Relaxed structures from a DFT study of interstitial Mo in SiC (P63mc)

They can include metastable forms and reference structures, such as a clean host or a free molecule. Learned potentials proposed many of the starting structures, and made any amorphous part.

A periodic cell (C48MoSi48, charge +3, atomic moments summing to 2.2 μB), relaxed in r2SCAN:
97
Lattice="0 0 10.0772 9.2335 5.3309 0 0 10.6619 0" pbc="T T T"
C 1.545 7.859 1.824
C 7.588 8.055 1.825
C 4.737 13.386 1.823
C 1.546 2.667 1.89
C 3.096 5.305 1.88
C 6.176 5.342 1.88
C 4.601 7.988 1.88
C 9.229 10.635 1.88
C 3.092 10.65 1.89
C 6.152 10.674 1.88
C 7.724 13.322 1.881
C 9.232 15.981 1.891
Si 9.037 7.217 2.372
Si 1.544 9.533 2.372
Si 3.287 12.549 2.374
Si 1.545 4.463 2.529
Si 4.648 4.47 2.514
Si 3.102 7.061 2.514
Si 6.117 7.104 2.514
Si 4.647 9.752 2.529
Si 7.675 9.802 2.514
Si 6.204 12.435 2.514
Si 9.221 12.392 2.514
Si 7.677 15.083 2.529
Mo 1.545 11.544 3.398
C 4.627 4.44 4.402
C 1.546 4.467 4.412
C 0.004 7.095 4.403
C 3.088 7.097 4.403
C 6.155 7.101 4.403
C 9.175 7.139 4.431
C 1.546 9.691 4.431
C 4.652 9.75 4.412
C 7.699 9.772 4.404
C 6.168 12.432 4.402
C 3.15 12.469 4.432
C 7.674 15.081 4.413
Si 3.1 5.331 5.044
Si 6.15 5.333 5.045
Si 4.623 7.974 5.044
Si 6.176 10.664 5.044
Si 9.227 10.661 5.045
Si 7.704 13.305 5.045
Si 1.547 2.771 5.118
Si 1.546 7.929 5.058
Si 7.649 8.019 5.058
Si 3.183 10.6 5.117
Si 4.677 13.351 5.059
Si 9.143 15.93 5.118
C 0.003 5.32 6.921
C 3.092 5.321 6.92
C 6.163 5.329 6.921
C 1.547 7.979 6.931
C 4.619 7.987 6.921
C 7.693 7.994 6.931
C 6.164 10.661 6.92
C 4.635 13.326 6.931
C 7.707 13.317 6.921
C 1.547 2.662 6.951
C 0.005 10.653 6.952
C 3.089 10.653 6.95
Si 1.548 6.192 7.548
Si 6.146 8.889 7.548
Si 6.182 14.219 7.55
Si 3.102 3.557 7.56
Si 4.625 6.213 7.557
Si 7.686 6.22 7.561
Si 0.007 8.86 7.561
Si 3.087 8.861 7.561
Si 9.227 8.887 7.561
Si 1.548 11.544 7.554
Si 7.704 11.543 7.557
Si 4.642 11.552 7.56
C 1.547 6.186 9.43
C 4.625 6.213 9.45
C 6.141 8.892 9.431
C 1.548 11.544 9.444
C 7.704 11.544 9.45
C 6.188 14.223 9.432
C 0 3.545 9.452
C 3.095 3.546 9.452
C 7.701 6.221 9.453
C 0.015 8.873 9.453
C 3.08 8.872 9.452
C 4.628 11.552 9.452
Si 1.547 2.657 10.035
Si 1.547 7.949 10.015
Si 7.667 8.01 10.015
Si 0.01 10.656 10.036
Si 3.084 10.656 10.035
Si 4.659 13.34 10.014
Si 0.003 5.321 10.066
Si 3.09 5.322 10.066
Si 6.163 5.329 10.065
Si 4.619 7.987 10.066
Si 6.163 10.66 10.066
Si 7.707 13.317 10.065

A periodic cell (C48MoSi48, charge -1, atomic moments summing to 0.3 μB), relaxed in r2SCAN:
97
Lattice="0 0 10.0772 9.2335 5.3309 0 0 10.6619 0" pbc="T T T"
Si 4.627 2.729 0.018
Si 0.003 5.317 -0.001
Si 1.498 7.973 0.015
Si 4.62 7.985 0.02
Si 7.754 7.974 0.017
Si 3.071 10.671 0.019
Si 6.187 10.681 0.025
Si 7.683 13.338 -0.001
C 1.555 2.67 1.885
C 4.622 2.698 1.905
C 0.002 5.324 1.887
C 3.078 5.344 1.885
C 6.167 5.344 1.886
C 1.52 7.986 1.905
C 4.622 8.006 1.899
C 7.726 7.986 1.904
C 0.011 10.656 1.885
C 3.089 10.662 1.899
C 6.16 10.665 1.901
C 7.689 13.333 1.887
Si 0.027 1.766 2.52
Si 3.089 1.787 2.522
Si 1.544 4.446 2.521
Si 7.699 4.447 2.521
Si 4.62 4.472 2.521
Si 3.072 7.114 2.521
Si 6.169 7.114 2.521
Si 1.54 9.767 2.521
Si 4.623 9.778 2.523
Si 7.702 9.767 2.523
Si 6.152 12.45 2.523
Si 9.217 12.43 2.522
C 0.03 1.763 4.401
C 1.543 4.446 4.415
C 7.698 4.446 4.415
C 4.618 4.478 4.401
C 3.078 7.115 4.414
C 6.16 7.117 4.416
C 1.543 9.771 4.414
C 4.625 9.779 4.422
C 7.694 9.77 4.417
C 3.086 12.44 4.416
C 6.152 12.442 4.417
C 9.209 12.427 4.404
Si 1.553 2.669 5.041
Si 4.622 2.704 5.001
Si 3.076 5.344 5.042
Si 6.165 5.343 5.041
Si 1.519 7.986 5.003
Si 7.73 7.983 5.001
Si 0.009 10.656 5.041
Si 9.231 10.654 5.044
Si 7.685 13.331 5.044
Si 4.614 8.015 5.059
Si 3.092 10.652 5.06
Si 6.153 10.662 5.06
C 1.564 2.667 6.926
C 4.62 2.805 6.863
C 3.069 5.353 6.93
C 6.168 5.353 6.926
C 1.421 7.929 6.868
C 7.817 7.931 6.862
C 0.014 10.645 6.929
C 9.226 10.646 6.928
C 3.06 10.675 6.949
C 7.676 13.33 6.929
C 4.62 7.976 6.95
C 6.18 10.678 6.954
Si 2.871 8.769 7.489
Si 6.383 8.753 7.53
Si 4.619 11.812 7.527
Si 1.546 0.896 7.58
Si 0.044 3.548 7.551
Si 3.072 3.591 7.558
Si 6.172 3.597 7.552
Si 1.515 6.195 7.561
Si 4.627 6.222 7.579
Si 7.723 6.197 7.556
Si 7.705 11.556 7.574
Si 9.2 14.208 7.561
Mo 4.623 9.779 8.406
C 0.038 3.546 9.45
C 6.167 3.592 9.45
C 1.544 0.898 9.462
C 3.089 3.589 9.452
C 1.526 6.21 9.455
C 4.627 6.218 9.462
C 7.731 6.212 9.451
C 2.946 8.808 9.47
C 6.305 8.82 9.487
C 7.715 11.562 9.461
C 4.638 11.713 9.486
C 9.219 14.209 9.455
Si 1.569 2.674 10.075
Si 3.074 5.352 10.075
Si 6.178 5.354 10.075
Si 0.016 10.649 10.075

A periodic cell (C48MoSi48, charge -2), relaxed in r2SCAN:
97
Lattice="0 0 10.0772 9.2335 5.3309 0 0 10.6619 0" pbc="T T T"
Si 4.631 2.729 0.015
Si 1.503 7.976 0.009
Si 4.618 7.992 0.019
Si 7.757 7.978 0.015
Si 3.076 10.665 0.018
Si 6.191 10.684 0.025
C 1.555 2.67 1.884
C 4.623 2.698 1.905
C 0.002 5.324 1.887
C 3.078 5.343 1.883
C 6.168 5.343 1.884
C 1.521 7.986 1.904
C 4.622 8.007 1.9
C 7.726 7.986 1.905
C 0.01 10.656 1.882
C 3.09 10.661 1.9
C 6.162 10.666 1.902
C 7.689 13.333 1.887
Si 0.027 1.765 2.522
Si 3.088 1.786 2.525
Si 1.544 4.445 2.523
Si 7.699 4.447 2.523
Si 4.619 4.472 2.523
Si 3.072 7.113 2.524
Si 6.168 7.114 2.525
Si 1.54 9.767 2.524
Si 4.625 9.778 2.526
Si 7.701 9.766 2.528
Si 6.152 12.449 2.528
Si 9.217 12.431 2.526
C 0.029 1.759 4.399
C 1.542 4.445 4.414
C 7.697 4.446 4.414
C 4.614 4.479 4.4
C 3.075 7.111 4.412
C 6.155 7.116 4.417
C 1.538 9.772 4.413
C 4.629 9.781 4.418
C 7.692 9.769 4.42
C 3.082 12.437 4.417
C 6.15 12.442 4.419
C 9.208 12.427 4.405
Si 1.549 2.669 5.043
Si 4.622 2.704 5.006
Si 3.072 5.343 5.044
Si 6.163 5.34 5.044
Si 1.524 7.989 5.014
Si 7.731 7.982 5.006
Si 0.006 10.654 5.044
Si 9.23 10.651 5.049
Si 7.682 13.332 5.048
Si 4.602 8.024 5.066
Si 3.094 10.638 5.066
Si 6.151 10.662 5.069
C 1.562 2.664 6.927
C 4.617 2.812 6.859
C 3.065 5.353 6.933
C 6.164 5.354 6.926
C 1.412 7.925 6.875
C 7.82 7.927 6.859
C 4.621 7.975 6.949
C 0.012 10.642 6.933
C 9.221 10.645 6.929
C 3.061 10.676 6.949
C 7.672 13.328 6.93
C 6.173 10.674 6.96
Si 2.88 8.773 7.444
Si 0.041 3.547 7.54
Si 6.169 3.595 7.541
Si 6.385 8.739 7.534
Si 4.604 11.82 7.527
Si 1.552 0.898 7.582
Si 3.073 3.584 7.554
Si 1.51 6.197 7.558
Si 4.632 6.225 7.581
Si 7.717 6.202 7.552
Si 7.7 11.553 7.571
Si 9.2 14.204 7.56
Mo 4.621 9.774 8.402
C 0.044 3.547 9.446
C 6.172 3.595 9.446
C 7.735 6.216 9.45
C 1.549 0.899 9.464
C 3.095 3.591 9.45
C 1.529 6.211 9.455
C 4.631 6.222 9.464
C 2.949 8.809 9.466
C 6.308 8.829 9.492
C 7.72 11.565 9.461
C 4.646 11.712 9.488
C 9.221 14.212 9.456
Si 1.574 2.675 10.072
Si 0.006 5.318 10.074
Si 3.078 5.353 10.073
Si 6.181 5.357 10.072
Si 0.019 10.652 10.073
Si 7.686 13.34 10.074

A periodic cell (C92MoSi92, charge +4), relaxed in r2SCAN:
185
Lattice="1.5389 7.9964 10.0772 10.7724 7.9964 0 -9.2335 10.6619 0" pbc="T T T"
Si -3.084 5.331 0
Si -4.613 7.99 0
Si -1.545 7.991 0.002
Si 1.531 7.989 0.011
Si 4.617 7.988 0.008
Si -0.008 10.651 0.009
Si 3.073 10.652 0.015
Si 6.146 10.654 0.003
Si -1.531 13.323 0.004
Si 1.536 13.315 0.009
Si 4.62 13.316 0.009
Si -0.008 15.993 0.003
C 9.145 10.703 1.845
C -4.502 13.393 1.799
C 1.507 2.664 1.873
C -0.011 5.329 1.886
C 3.071 5.321 1.888
C -4.628 7.993 1.891
C -1.55 7.992 1.888
C 1.531 7.988 1.894
C 4.612 7.988 1.892
C 7.693 7.998 1.888
C -6.175 10.636 1.874
C -3.091 10.66 1.891
C -0.011 10.652 1.891
C 3.066 10.652 1.894
C 6.133 10.656 1.888
Si -6.014 12.523 1.931
C -1.528 13.325 1.89
C 1.533 13.304 1.89
C 4.614 13.308 1.891
C 7.677 13.332 1.887
C 3.07 15.895 1.851
C -3.07 16 1.885
C 0.001 15.989 1.891
C 1.537 18.656 1.891
Si 10.595 9.824 2.4
Si 3.032 17.589 2.406
Si -1.564 4.477 2.516
Si 1.525 4.482 2.526
Si -3.081 7.104 2.519
Si -0.01 7.114 2.52
Si 3.07 7.112 2.522
Si 6.151 7.109 2.519
Si -4.593 9.745 2.53
Si -1.539 9.762 2.523
Si 1.53 9.766 2.524
Si 4.599 9.765 2.522
Si 7.643 9.766 2.515
Si -3.042 12.429 2.514
Si 0 12.422 2.523
Si 3.074 12.422 2.525
Si 6.148 12.428 2.521
Si -4.605 15.141 2.511
Si -1.542 15.1 2.521
Si 1.509 15.058 2.519
Si 4.634 15.062 2.521
Si -0.031 17.752 2.531
Mo 3.384 19.722 3.508
C 1.524 4.482 4.419
C -0.01 7.118 4.412
C 3.073 7.109 4.414
C -4.591 9.74 4.422
C -1.54 9.774 4.414
C 1.535 9.771 4.415
C 4.614 9.77 4.414
C 7.692 9.765 4.405
C -3.088 12.43 4.41
C -0.006 12.436 4.415
C 3.073 12.435 4.416
C 6.153 12.435 4.413
C 9.232 12.438 4.408
C -4.628 15.099 4.408
C -1.546 15.097 4.413
C 1.532 15.103 4.409
C 4.617 15.098 4.412
C 7.7 15.095 4.411
C -3.088 17.765 4.412
C -0.024 17.754 4.419
C 3.052 17.769 4.416
C 1.529 20.41 4.411
C -6.11 12.465 4.623
Si -1.545 8.001 5.043
Si 1.532 8 5.035
Si 4.61 7.998 5.033
Si 0.001 10.659 5.039
Si 3.072 10.658 5.033
Si 6.144 10.662 5.035
Si 9.186 10.684 5.041
Si -1.53 13.328 5.045
Si 1.536 13.315 5.041
Si 4.612 13.311 5.04
Si 7.684 13.326 5.037
Si -6.15 16.016 5.049
Si -3.07 15.997 5.043
Si -1.562 18.652 5.045
Si -0.033 5.369 5.051
Si -3.055 10.656 5.053
Si -4.524 13.379 5.118
Si 3.075 15.932 5.051
Si 6.17 15.945 5.055
Si -0.014 15.973 5.05
Si 1.453 18.605 5.123
Si 4.71 18.473 5.195
Si 2.967 21.495 5.189
C 1.531 7.992 6.923
C -3.083 10.658 6.93
C -0.006 10.662 6.927
C 3.073 10.661 6.923
C 6.159 10.661 6.923
C -1.543 13.327 6.927
C 1.535 13.329 6.924
C 4.615 13.327 6.925
C 7.695 13.331 6.918
C 10.765 13.329 6.932
C -6.16 15.987 6.93
C -3.08 15.989 6.928
C -0.004 15.988 6.931
C 3.077 15.997 6.926
C 6.154 15.983 6.935
C 9.229 15.994 6.927
C -4.621 18.654 6.923
C -1.542 18.656 6.927
C 0.013 21.316 6.914
C -4.605 13.33 6.968
C 4.62 18.641 6.996
C 1.53 18.651 6.961
C 3.067 21.329 6.99
Si -0.007 8.885 7.549
Si 3.068 8.882 7.526
Si 1.531 11.553 7.539
Si 4.612 11.551 7.534
Si 7.702 11.561 7.53
Si -4.615 16.878 7.544
Si -3.081 19.543 7.537
Si -1.543 11.553 7.553
Si -3.062 14.223 7.584
Si -0.003 14.21 7.561
Si 3.074 14.204 7.559
Si 6.156 14.205 7.562
Si 9.226 14.224 7.56
Si 4.62 16.838 7.603
Si -7.701 16.885 7.554
Si -1.542 16.878 7.561
Si 1.529 16.861 7.58
Si 7.695 16.876 7.566
Si -0.018 19.546 7.575
Si 3.063 19.533 7.594
Si 6.179 19.546 7.595
Si 1.51 22.233 7.596
Si 4.632 22.221 7.584
C 3.066 8.879 9.431
C 4.619 11.55 9.44
C -1.561 11.555 9.441
C 1.522 11.556 9.442
C -4.621 16.865 9.445
C -3.078 19.548 9.441
C -1.499 22.231 9.412
C -3.081 14.216 9.465
C -0.008 14.213 9.454
C 3.074 14.213 9.452
C 6.155 14.209 9.454
C 9.236 14.22 9.453
C -1.545 16.88 9.454
C 1.534 16.873 9.462
C 4.612 16.869 9.474
C 7.689 16.877 9.456
C 10.766 16.883 9.451
C -0.006 19.546 9.46
C 3.072 19.537 9.465
C 6.149 19.54 9.468
C 1.54 22.212 9.47
C 4.616 22.192 9.455
C 3.076 24.871 9.454
Si 1.527 7.992 10.037
Si -0.033 10.672 10.027
Si 3.057 10.664 9.983
Si -4.627 18.641 9.986
Si -3.021 21.356 9.962
Si 4.61 23.959 10.037
Si 1.531 13.336 10.069
Si 4.614 13.334 10.069
Si 7.701 13.338 10.07
Si 9.225 15.992 10.073
Si -1.538 18.65 10.074

A periodic cell (C92MoSi92, charge +2), relaxed in r2SCAN:
185
Lattice="1.5389 7.9964 10.0772 10.7724 7.9964 0 -9.2335 10.6619 0" pbc="T T T"
Si -3.081 5.333 -0.001
Si -0.003 5.334 0
Si -4.614 7.993 -0.001
Si -1.543 7.991 0.006
Si 1.537 7.989 0.012
Si 4.619 7.993 0.007
Si 7.694 7.999 0
Si -3.076 10.659 0.001
Si -0.003 10.654 0.01
Si 3.075 10.653 0.01
Si 6.15 10.658 0.002
Si -1.53 13.329 0.006
Si 1.537 13.319 0.005
Si 4.622 13.319 0.005
Si 0 15.995 0.004
C 1.536 2.7 1.847
C -6.126 10.64 1.846
C 9.147 10.714 1.849
C -4.502 13.393 1.831
C -0.004 5.335 1.891
C 3.085 5.335 1.889
C -4.618 7.993 1.89
C -1.544 7.995 1.893
C 1.538 7.991 1.897
C 4.618 7.996 1.893
C 7.698 8.001 1.892
C -3.071 10.663 1.891
C 0 10.654 1.895
C 3.072 10.655 1.895
C 6.14 10.659 1.889
C -1.519 13.329 1.892
C 1.539 13.307 1.892
C 4.62 13.308 1.891
C 7.682 13.335 1.888
C 3.081 15.889 1.852
C -3.062 16.007 1.887
C 0.007 15.993 1.895
C 1.536 18.655 1.887
Si -5.997 12.529 2.162
Si 10.599 9.862 2.428
Si 3.068 17.574 2.422
Si -1.557 4.481 2.523
Si 1.542 4.473 2.521
Si -3.079 7.108 2.522
Si -0.004 7.113 2.524
Si 3.08 7.113 2.523
Si 6.157 7.115 2.524
Si -4.59 9.76 2.522
Si -1.534 9.768 2.523
Si 1.536 9.767 2.526
Si 4.607 9.771 2.525
Si 7.654 9.771 2.526
Si -3.031 12.432 2.526
Si 0.006 12.425 2.526
Si 3.079 12.426 2.528
Si 6.154 12.431 2.525
Si -4.596 15.147 2.523
Si -1.534 15.105 2.525
Si 1.518 15.065 2.528
Si 4.641 15.065 2.527
Si -0.016 17.761 2.538
Mo 3.165 19.592 3.381
C 1.532 4.462 4.41
C -0.005 7.111 4.416
C 3.076 7.108 4.416
C -4.605 9.757 4.411
C -1.541 9.771 4.415
C 1.536 9.77 4.418
C 4.612 9.771 4.417
C 7.685 9.774 4.416
C -3.077 12.438 4.413
C -0.002 12.433 4.418
C 3.075 12.433 4.42
C 6.154 12.436 4.418
C 9.226 12.444 4.414
C -4.614 15.104 4.412
C -1.542 15.097 4.416
C 1.535 15.093 4.419
C 4.618 15.093 4.418
C 7.694 15.103 4.415
C -3.085 17.768 4.416
C -0.028 17.753 4.425
C 3.044 17.722 4.495
C 1.483 20.431 4.491
C -6.13 12.457 4.594
Si -0.014 5.344 5.043
Si -1.542 7.997 5.041
Si 1.535 7.996 5.038
Si 4.612 7.997 5.037
Si -3.068 10.661 5.043
Si -0.002 10.657 5.039
Si 3.073 10.657 5.039
Si 6.145 10.663 5.04
Si -1.535 13.325 5.043
Si 1.536 13.314 5.044
Si 4.614 13.316 5.043
Si 7.686 13.331 5.041
Si -6.15 16.001 5.04
Si -3.073 15.994 5.042
Si -0.009 15.974 5.049
Si 6.159 15.975 5.046
Si -1.559 18.658 5.045
Si 9.199 10.682 5.059
Si -4.581 13.346 5.078
Si 3.077 15.949 5.064
Si 1.453 18.608 5.131
Si 4.692 18.604 5.127
Si 3.068 21.415 5.125
C 1.536 7.994 6.926
C -3.082 10.66 6.927
C -0.005 10.659 6.926
C 3.075 10.662 6.927
C 6.156 10.663 6.926
C -1.541 13.326 6.928
C 1.538 13.325 6.93
C 4.617 13.327 6.929
C 7.695 13.333 6.925
C 10.769 13.329 6.929
C -6.157 15.989 6.926
C -3.075 15.991 6.927
C -0.002 15.986 6.933
C 3.076 15.982 6.944
C 6.154 15.99 6.932
C 9.231 15.993 6.928
C -4.619 18.657 6.925
C -1.54 18.657 6.93
C -0.003 21.326 6.937
C -4.608 13.329 6.952
C 1.526 18.648 6.978
C 4.618 18.644 6.976
C 3.068 21.332 6.974
Si 3.074 8.884 7.542
Si 1.533 11.55 7.546
Si 4.616 11.552 7.545
Si 7.696 11.561 7.547
Si -4.613 16.878 7.545
Si -3.078 19.546 7.546
Si -0.003 8.883 7.551
Si -1.544 11.551 7.551
Si -3.069 14.22 7.57
Si -0.002 14.209 7.562
Si 3.077 14.204 7.567
Si 6.157 14.214 7.561
Si 9.232 14.221 7.56
Si -7.697 16.882 7.553
Si -1.539 16.879 7.562
Si 1.533 16.861 7.584
Si 4.617 16.859 7.584
Si 7.695 16.879 7.562
Si 3.072 19.542 7.582
Si 6.166 19.547 7.58
Si -0.015 19.552 7.58
Si 1.524 22.224 7.58
Si 4.625 22.214 7.57
C 3.078 8.885 9.44
C -1.554 11.555 9.442
C 1.53 11.555 9.441
C 4.624 11.553 9.441
C -4.616 16.871 9.44
C -3.072 19.55 9.441
C -1.512 22.23 9.433
C -3.078 14.217 9.46
C -0.002 14.213 9.456
C 3.079 14.209 9.46
C 6.158 14.215 9.455
C 9.24 14.222 9.455
C -1.54 16.882 9.456
C 1.537 16.872 9.469
C 4.615 16.871 9.469
C 7.694 16.88 9.456
C 10.773 16.884 9.451
C -0.003 19.549 9.466
C 3.075 19.539 9.466
C 6.153 19.542 9.464
C 1.541 22.216 9.466
C 4.619 22.196 9.453
C 3.081 24.875 9.452
Si 1.542 7.998 10.05
Si -0.021 10.674 10.033
Si 3.07 10.669 10.022
Si -4.616 18.648 10.021
Si -3.038 21.347 10.001
Si 4.618 23.966 10.037
Si 4.621 13.331 10.075
Si 7.703 13.339 10.075

A periodic cell (C92MoSi92), relaxed in r2SCAN:
185
Lattice="1.5389 7.9964 10.0772 10.7724 7.9964 0 -9.2335 10.6619 0" pbc="T T T"
Si 1.537 2.663 0.022
Si -0.004 5.33 0.01
Si 3.079 5.331 0.01
Si 6.161 5.339 -0.001
Si -4.616 7.996 0.005
Si -1.54 7.995 0.002
Si 1.536 7.991 0.002
Si 4.614 7.996 0.001
Si 7.691 7.998 0.002
Si -6.158 10.663 0.019
Si -3.074 10.662 0.004
Si 0.001 15.989 0
Si 1.54 18.658 0.017
C 9.118 10.73 1.829
C -4.501 13.395 1.832
C 3.078 15.857 1.826
C 1.537 2.699 1.918
C -0.008 5.341 1.897
C 3.086 5.341 1.896
C -4.617 7.99 1.892
C -1.543 7.997 1.89
C 1.536 7.994 1.891
C 4.612 8 1.89
C 7.686 8.002 1.891
C -6.128 10.645 1.915
C -3.066 10.661 1.893
C 0.001 10.652 1.885
C 3.07 10.654 1.885
C 6.13 10.66 1.882
C -1.513 13.327 1.883
C 1.539 13.298 1.879
C 4.621 13.3 1.88
C 7.678 13.341 1.886
C -3.06 16.014 1.887
C 0 15.981 1.889
C 1.509 18.64 1.914
Si -1.566 4.485 2.526
Si 1.539 4.465 2.54
Si -3.082 7.112 2.522
Si -0.004 7.114 2.525
Si 3.077 7.114 2.525
Si 6.154 7.12 2.524
Si -4.6 9.763 2.536
Si -1.533 9.77 2.521
Si 1.536 9.769 2.521
Si 4.602 9.772 2.521
Si 7.645 9.775 2.524
Si 10.552 9.899 2.491
Si -3.025 12.438 2.522
Si 0.009 12.422 2.518
Si 3.078 12.424 2.519
Si 6.153 12.428 2.52
Si -5.936 12.566 2.492
Si -4.588 15.149 2.526
Si -1.534 15.103 2.521
Si 1.518 15.054 2.521
Si 4.639 15.056 2.522
Si 3.078 17.515 2.49
Si -0.019 17.758 2.536
Mo 3.076 19.544 3.362
C 1.538 4.464 4.422
C -0.005 7.113 4.418
C 3.077 7.113 4.419
C -4.603 9.762 4.418
C -1.537 9.77 4.415
C 1.535 9.769 4.417
C 4.604 9.773 4.417
C 7.664 9.781 4.416
C -3.046 12.443 4.412
C 0.006 12.426 4.414
C 3.078 12.427 4.417
C 6.153 12.431 4.416
C -6.02 12.517 4.44
C 9.212 12.461 4.417
C -4.593 15.128 4.417
C -1.536 15.102 4.414
C 1.53 15.068 4.415
C 4.623 15.069 4.415
C 7.69 15.107 4.414
C 3.076 17.609 4.44
C -3.08 17.78 4.418
C -0.021 17.757 4.42
C 1.4 20.51 4.438
Si -0.009 5.337 5.04
Si -1.544 7.998 5.04
Si 1.536 7.995 5.043
Si 4.613 7.999 5.043
Si -3.073 10.664 5.035
Si -0.002 10.655 5.04
Si 3.071 10.654 5.044
Si 6.138 10.661 5.044
Si -1.522 13.328 5.038
Si 1.538 13.306 5.043
Si 4.618 13.308 5.044
Si 7.683 13.338 5.04
Si -6.148 15.998 5.04
Si -3.065 16.007 5.043
Si 0.002 15.982 5.04
Si 6.151 15.985 5.038
Si -1.546 18.666 5.041
Si 9.183 10.691 5.056
Si -4.562 13.355 5.053
Si 3.076 15.93 5.059
Si 1.511 18.641 5.053
Si 4.639 18.642 5.053
Si 3.074 21.351 5.05
C 1.538 7.995 6.934
C -3.081 10.661 6.92
C -0.005 10.659 6.931
C 3.073 10.657 6.936
C 6.15 10.662 6.935
C -4.593 13.336 6.934
C -1.533 13.33 6.925
C 1.539 13.317 6.933
C 4.614 13.319 6.934
C 7.688 13.333 6.927
C 10.768 13.328 6.927
C -6.152 15.99 6.929
C -3.07 15.999 6.931
C 0.003 15.988 6.929
C 3.076 15.966 6.944
C 6.15 15.989 6.927
C 9.23 15.993 6.928
C -4.619 18.66 6.934
C -1.54 18.661 6.929
C 1.538 18.656 6.928
C 4.612 18.656 6.927
C -0.017 21.335 6.938
C 3.076 21.317 6.922
Si -1.549 11.554 7.547
Si 3.075 19.542 7.544
Si 4.626 22.201 7.541
Si -0.004 8.881 7.56
Si 3.075 8.883 7.57
Si 1.536 11.546 7.564
Si 4.612 11.547 7.565
Si 7.691 11.561 7.558
Si -3.067 14.223 7.564
Si 0.003 14.212 7.561
Si 3.077 14.201 7.572
Si 6.151 14.215 7.561
Si 9.23 14.217 7.558
Si -7.697 16.879 7.557
Si -4.612 16.882 7.56
Si -1.533 16.884 7.56
Si 1.542 16.871 7.557
Si 4.61 16.872 7.556
Si 7.689 16.881 7.554
Si -3.078 19.545 7.563
Si 6.157 19.55 7.55
Si -0.004 19.554 7.556
Si 1.533 22.212 7.552
C -1.561 11.561 9.432
C 3.074 19.538 9.443
C 6.15 19.54 9.444
C -1.524 22.226 9.44
C 1.545 22.211 9.447
C 4.618 22.188 9.427
C 3.077 8.885 9.472
C 1.534 11.549 9.461
C 4.617 11.549 9.462
C -3.077 14.22 9.455
C -0.001 14.214 9.456
C 3.076 14.206 9.464
C 6.154 14.215 9.456
C 9.237 14.219 9.453
C -4.617 16.88 9.457
C -1.539 16.882 9.456
C 1.537 16.876 9.453
C 4.613 16.876 9.452
C 7.691 16.88 9.45
C 10.77 16.883 9.457
C -3.076 19.549 9.46
C 0 19.547 9.451
C 3.08 24.876 9.454
Si -0.031 10.677 10.035
Si -3.051 21.34 10.039
Si 4.617 23.955 10.031
Si -1.545 13.332 10.076
Si 1.538 18.653 10.074
Si 4.611 18.653 10.071
Si 7.683 18.656 10.07
Si 0.009 21.325 10.071
Si 3.078 21.311 10.066
Si 6.157 21.314 10.067
